Relaxed point defects in Ba2AgP (Fm-3m)

Each is one defect in a periodic cell, named by the atoms that it adds and removes. Nearby atoms may have rearranged, and its site needn't be the most stable one. Unless it was free, the lattice is the bulk crystal's, which may come from another functional.

One Ag vacancy (Ag15Ba32P16, net moment 1 μB), relaxed in r2SCAN+rVV10:
63
Lattice="-7.8662 7.8662 -7.8662 7.8662 7.8662 -7.8662 7.8662 -7.8662 -7.8662" pbc="T T T"
Ba 5.899 5.899 -17.702
Ag 3.93 3.93 -15.732
P 7.866 3.933 -15.732
P 3.933 7.866 -15.732
Ba 1.957 1.957 -13.775
Ba 5.897 1.967 -13.765
Ba 9.836 1.967 -13.765
Ba 1.967 5.897 -13.765
Ba 5.899 5.899 -13.763
Ba 1.967 9.836 -13.765
P 0 0 -11.836
Ag 3.93 0 -11.802
P 7.866 0 -11.799
Ag 11.802 0 -11.802
Ag 0 3.93 -11.802
P 3.933 3.933 -11.799
Ag 7.866 3.936 -11.797
P 0 7.866 -11.799
Ag 3.936 7.866 -11.797
Ag 0 11.802 -11.802
Ba 1.967 -1.967 -9.836
Ba 5.899 -1.97 -9.833
Ba 9.833 -1.97 -9.833
Ba -1.967 1.967 -9.836
Ba 1.967 1.967 -9.836
Ba 5.899 1.97 -9.833
Ba 9.833 1.97 -9.833
Ba -1.97 5.899 -9.833
Ba 1.97 5.899 -9.833
Ba 5.909 5.909 -9.823
Ba -1.97 9.833 -9.833
Ba 1.97 9.833 -9.833
P 7.866 -3.97 -7.866
Ag 3.936 -3.936 -7.866
Ag 0 0 -7.866
P 3.933 0 -7.866
Ag 7.866 0 -7.866
Ag -3.936 3.936 -7.866
P 0 3.933 -7.866
Ag 3.936 3.936 -7.866
P 7.866 3.97 -7.866
P -3.97 7.866 -7.866
Ag 0 7.866 -7.866
P 3.97 7.866 -7.866
Ba 5.909 -5.909 -5.909
Ba 1.967 -1.967 -5.897
Ba 5.899 -1.97 -5.899
Ba -1.967 1.967 -5.897
Ba 1.967 1.967 -5.897
Ba 5.899 1.97 -5.899
Ba -5.909 5.909 -5.909
Ba -1.97 5.899 -5.899
Ba 1.97 5.899 -5.899
Ba 5.909 5.909 -5.909
P 3.933 -3.933 -3.933
P 0 0 -3.896
Ag 3.93 0 -3.93
P -3.933 3.933 -3.933
Ag 0 3.93 -3.93
P 3.933 3.933 -3.933
Ba 1.957 -1.957 -1.957
Ba -1.957 1.957 -1.957
Ba 1.957 1.957 -1.957
